Relaxed structures: Amm2 BaTiO3(100) on F-43m GaAs(100)

2 cells of BaTiO3(100) on 2 of GaAs(100), with [001] along [001]; the film is strained by −0.3% and −0.6% in the plane and +0.6% along its normal. The learned potential PET-MAD placed the film on the substrate, for up to three pairs of terminations. DFT then relaxed up to 6 Å on each side of the interface, with the rest of the substrate held and the rest of the film rigid, and the same atoms of each slab alone.

The interface (16 As, 10 Ba, 16 Ga, 30 O and 10 Ti atoms), relaxed in r2SCAN+rVV10:
82
Lattice="3.9949 3.9949 0 -3.9949 3.9949 0 0 0 53.76" pbc="T T F"
Ga -3.994 3.994 6.579
As -0.006 2.286 6.673
As -0.003 5.702 6.673
Ga 1.994 1.995 8.181
Ga 1.993 5.991 8.18
As -2 3.992 9.629
As 1.999 3.991 9.627
Ga 0 0 11.036
Ga 0 3.995 11.036
As 0 1.998 12.448
As 0 5.992 12.448
Ga -1.998 1.998 13.861
Ga 1.998 1.998 13.861
As -1.998 3.995 15.273
As 1.997 3.995 15.273
Ga 0 0 16.686
Ga 0 3.995 16.686
As 0 1.998 18.098
As 0 5.992 18.098
Ga -1.998 1.998 19.511
Ga 1.998 1.998 19.511
As -1.998 3.995 20.923
As 1.997 3.995 20.923
Ga 0 0.003 22.345
Ga 0 3.992 22.325
As 0 2.011 23.748
As 0 5.977 23.737
Ga -1.991 5.972 25.164
Ga 1.991 5.973 25.164
As -2.256 3.979 26.595
As 2.256 3.979 26.595
Ga 0.001 3.958 27.303
O -0.002 4.079 29.168
O -1.984 2.043 29.32
O 1.992 2.045 29.32
O 0.002 0.119 29.424
Ti -2.108 4.271 29.353
Ti 2.125 4.27 29.352
Ba 0.016 6.133 31.243
Ba 0.014 2.212 31.254
O -1.977 4.105 31.284
O 1.961 4.105 31.285
O -0.046 0.122 33.26
O -2.012 2.086 33.278
O 1.98 2.086 33.278
O -0.048 4.121 33.288
Ti -1.92 4.221 33.287
Ti 2.08 4.22 33.283
Ba 0.034 2.171 35.264
O -2.017 4.115 35.264
O 1.978 4.115 35.264
Ba 0.034 6.166 35.264
O -0.06 0.12 37.261
O -2.016 2.077 37.261
O 1.979 2.077 37.261
O -0.06 4.115 37.261
Ti -1.905 4.226 37.26
Ti 2.09 4.226 37.26
Ba 0.034 2.171 39.258
O -2.017 4.115 39.258
O 1.978 4.115 39.258
Ba 0.034 6.166 39.258
O -0.06 0.12 41.255
O -2.016 2.077 41.256
O 1.979 2.077 41.256
O -0.06 4.115 41.255
Ti -1.905 4.226 41.255
Ti 2.09 4.226 41.255
Ba 0.029 2.165 43.23
O -2.015 4.116 43.234
O 1.98 4.116 43.234
Ba 0.029 6.16 43.23
O -0.022 0.132 45.268
O -2.003 2.112 45.269
O 1.992 2.112 45.269
O -0.022 4.127 45.268
Ti -1.953 4.18 45.281
Ti 2.042 4.18 45.281
Ba 0.023 2.157 47.136
Ba 0.023 6.152 47.136
O -2.012 4.119 47.178
O 1.983 4.119 47.178

The strained slab of Amm2 BaTiO3(100) alone (10 Ba, 30 O and 10 Ti atoms), relaxed in r2SCAN+rVV10:
50
Lattice="3.9949 3.9949 0 -3.9949 3.9949 0 0 0 32" pbc="T T F"
O 1.946 2.034 7.059
O -0.1 4.08 7.06
O 3.895 4.08 7.06
O 1.946 6.029 7.059
Ti -1.908 4.222 7.175
Ti 2.087 4.222 7.175
Ba 0.028 2.163 8.973
Ba 0.028 6.158 8.973
O -2.017 4.113 9.053
O 1.978 4.113 9.053
O -0.051 0.121 11.049
O -2.014 2.083 11.049
O 1.981 2.083 11.049
O -0.051 4.116 11.049
Ti -1.907 4.223 11.064
Ti 2.088 4.223 11.064
Ba 0.037 2.172 13.035
O -2.014 4.116 13.034
O 1.981 4.116 13.034
Ba 0.037 6.167 13.035
O -0.057 0.121 15.031
O -2.014 2.078 15.032
O 1.981 2.078 15.032
O -0.057 4.116 15.031
Ti -1.903 4.227 15.031
Ti 2.092 4.227 15.031
Ba 0.037 2.172 17.029
O -2.014 4.116 17.029
O 1.981 4.116 17.029
Ba 0.037 6.167 17.029
O -0.057 0.121 19.026
O -2.014 2.078 19.026
O 1.981 2.078 19.026
O -0.057 4.116 19.026
Ti -1.903 4.227 19.025
Ti 2.092 4.227 19.025
Ba 0.031 2.166 21
O -2.013 4.117 21.005
O 1.982 4.117 21.005
Ba 0.031 6.161 21
O -0.02 0.133 23.039
O -2 2.114 23.04
O 1.995 2.114 23.04
O -0.02 4.128 23.039
Ti -1.95 4.181 23.051
Ti 2.044 4.181 23.051
Ba 0.025 2.159 24.907
O -2.01 4.12 24.949
O 1.985 4.12 24.949
Ba 0.026 6.154 24.907

The interface (16 As, 10 Ba, 16 Ga, 30 O and 10 Ti atoms), relaxed in r2SCAN+rVV10:
82
Lattice="3.9949 3.9949 0 -3.9949 3.9949 0 0 0 56" pbc="T T F"
Ga -3.994 3.994 7.539
As -0.006 2.286 7.634
As -0.003 5.702 7.633
Ga 1.994 1.995 9.141
Ga 1.993 5.991 9.14
As -2 3.992 10.589
As 1.999 3.991 10.588
Ga 0 0 11.996
Ga 0 3.995 11.996
As 0 1.998 13.409
As 0 5.992 13.409
Ga -1.998 1.998 14.821
Ga 1.998 1.998 14.821
As -1.998 3.995 16.234
As 1.997 3.995 16.234
Ga 0 0 17.646
Ga 0 3.995 17.646
As 0 1.998 19.058
As 0 5.992 19.058
Ga -1.998 1.998 20.471
Ga 1.998 1.998 20.471
As -1.998 3.995 21.883
As 1.997 3.995 21.883
Ga 0 0.001 23.299
Ga 0 3.996 23.29
As -0.001 2.005 24.703
As -0.001 5.988 24.701
Ga -1.999 2 26.113
Ga 1.997 1.999 26.114
As -2.235 3.998 27.592
As 2.237 3.998 27.587
Ga 0.003 3.993 28.374
O 0.002 3.982 30.278
Ba -1.984 2 30.489
Ba -1.974 6.005 30.486
O -0.023 7.944 30.648
O -0.01 1.994 32.446
Ti -3.935 4.041 32.421
O -1.993 3.972 32.467
O 1.938 3.972 32.47
O -0.01 5.915 32.452
Ti 0.048 4.027 32.551
Ba -1.968 2.013 34.487
O -0.009 3.972 34.461
Ba -1.969 6.007 34.486
O -0.023 7.953 34.535
O -0.017 1.926 36.486
O -2.056 3.964 36.486
O 1.939 3.964 36.486
Ti -3.901 4.075 36.485
Ti 0.094 4.075 36.485
O -0.017 5.92 36.486
Ba -1.962 2.02 38.484
O -0.018 3.964 38.483
Ba -1.962 6.015 38.484
O -0.018 7.959 38.483
O -0.017 1.926 40.481
O -2.056 3.964 40.48
O 1.939 3.964 40.48
Ti -3.901 4.075 40.48
Ti 0.094 4.075 40.48
O -0.017 5.92 40.481
Ba -1.962 2.02 42.478
O -0.018 3.964 42.478
Ba -1.962 6.015 42.478
O -0.018 7.959 42.478
Ti -3.907 4.07 44.445
Ti 0.088 4.07 44.445
O -0.019 1.928 44.462
O -2.051 3.96 44.462
O 1.944 3.96 44.462
O -0.019 5.923 44.462
Ba -1.968 2.012 46.533
O -0.019 3.961 46.455
Ba -1.968 6.007 46.533
O -0.019 7.956 46.455
Ti -3.906 4.071 48.338
Ti 0.089 4.071 48.338
O -0.051 1.88 48.462
O -2.097 3.927 48.461
O 1.897 3.927 48.461
O -0.051 5.875 48.462

The strained slab of Amm2 BaTiO3(100) alone (10 Ba, 30 O and 10 Ti atoms), relaxed in r2SCAN+rVV10:
50
Lattice="3.9949 3.9949 0 -3.9949 3.9949 0 0 0 32" pbc="T T F"
O -0.01 3.975 7.045
O -0.01 7.97 7.045
Ba -1.975 2.014 7.091
Ba -1.975 6.009 7.091
Ti -3.951 4.036 8.945
Ti 0.044 4.037 8.945
O -0.003 1.968 8.962
O -2.015 3.982 8.962
O 1.979 3.982 8.961
O -0.003 5.963 8.961
Ba -1.969 2.019 11.001
O -0.014 3.972 10.987
Ba -1.969 6.014 11.001
O -0.014 7.967 10.987
O -0.018 1.931 12.974
O -2.056 3.969 12.973
O 1.939 3.969 12.973
Ti -3.902 4.08 12.973
Ti 0.093 4.08 12.973
O -0.018 5.926 12.974
Ba -1.962 2.025 14.971
O -0.018 3.969 14.971
Ba -1.962 6.02 14.971
O -0.018 7.964 14.971
O -0.018 1.931 16.968
O -2.056 3.969 16.968
O 1.939 3.969 16.968
Ti -3.902 4.08 16.967
Ti 0.093 4.08 16.967
O -0.018 5.926 16.968
Ba -1.962 2.025 18.966
O -0.018 3.969 18.965
Ba -1.962 6.02 18.966
O -0.018 7.964 18.965
O -0.019 1.933 20.949
O -2.051 3.966 20.949
O 1.943 3.966 20.949
Ti -3.908 4.076 20.933
Ti 0.087 4.076 20.933
O -0.019 5.928 20.949
O -0.019 3.967 22.942
O -0.019 7.962 22.942
Ba -1.968 2.018 23.02
Ba -1.968 6.013 23.02
Ti -3.906 4.077 24.826
Ti 0.089 4.077 24.826
O -0.051 1.886 24.949
O -2.098 3.932 24.948
O 1.897 3.932 24.948
O -0.051 5.881 24.949

The interface (16 As, 10 Ba, 16 Ga, 30 O and 10 Ti atoms), relaxed in r2SCAN+rVV10:
82
Lattice="3.9949 3.9949 0 -3.9949 3.9949 0 0 0 57.6" pbc="T T F"
As 0.002 5.972 6.815
Ga -1.498 5.989 8.6
Ga 1.494 5.989 8.607
As -1.999 3.994 9.927
As 1.998 3.991 9.928
Ga 0 0.022 11.36
Ga -0.001 3.974 11.359
As 0 1.998 12.775
As 0 5.992 12.775
Ga -1.998 1.998 14.187
Ga 1.998 1.998 14.187
As -1.998 3.995 15.6
As 1.997 3.995 15.6
Ga 0 0 17.012
Ga 0 3.995 17.012
As 0 1.998 18.424
As 0 5.992 18.424
Ga -1.998 1.998 19.837
Ga 1.998 1.998 19.837
As -1.998 3.995 21.249
As 1.997 3.995 21.249
Ga 0 0 22.662
Ga 0 3.995 22.662
As 0 1.995 24.084
As 0.001 5.991 24.059
Ga -1.976 5.989 25.483
Ga 1.978 5.989 25.484
As -1.988 3.99 26.914
As 1.991 3.989 26.914
Ga 0.002 0.473 28.226
Ga 0.002 3.455 28.246
As -0.004 1.941 30.036
O -0.031 0.389 32.899
Ba -2.003 2.442 32.888
Ba 2.012 2.442 32.887
O -0.031 4.407 32.9
Ti 0.031 0.466 34.773
O -0.026 2.392 34.802
O -2.04 4.408 34.81
O 1.956 4.407 34.81
Ti 0.031 4.458 34.767
O -0.024 6.388 34.816
Ba -1.99 2.44 36.826
Ba 2.006 2.44 36.826
O -0.036 0.401 36.852
O -0.036 4.391 36.855
Ti 0.073 0.507 38.814
O -0.039 2.353 38.815
O -2.077 4.391 38.814
O 1.918 4.391 38.814
Ti 0.073 4.502 38.814
O -0.039 6.348 38.815
O -0.039 0.396 40.812
Ba -1.983 2.447 40.812
Ba 2.012 2.447 40.812
O -0.039 4.391 40.812
Ti 0.073 0.507 42.808
O -0.039 2.353 42.809
O -2.077 4.391 42.809
O 1.918 4.391 42.809
Ti 0.073 4.502 42.808
O -0.039 6.348 42.809
O -0.039 0.396 44.806
Ba -1.983 2.447 44.807
Ba 2.012 2.447 44.807
O -0.039 4.391 44.806
Ti 0.067 0.502 46.773
O -0.04 2.355 46.79
O -2.072 4.387 46.79
O 1.923 4.387 46.79
Ti 0.067 4.497 46.773
O -0.04 6.35 46.79
O -0.04 0.393 48.783
O -0.04 4.388 48.783
Ba -1.989 2.439 48.861
Ba 2.006 2.439 48.861
Ti 0.068 0.503 50.667
Ti 0.068 4.498 50.667
O -0.072 2.307 50.79
O -2.119 4.354 50.789
O 1.876 4.354 50.789
O -0.072 6.302 50.79
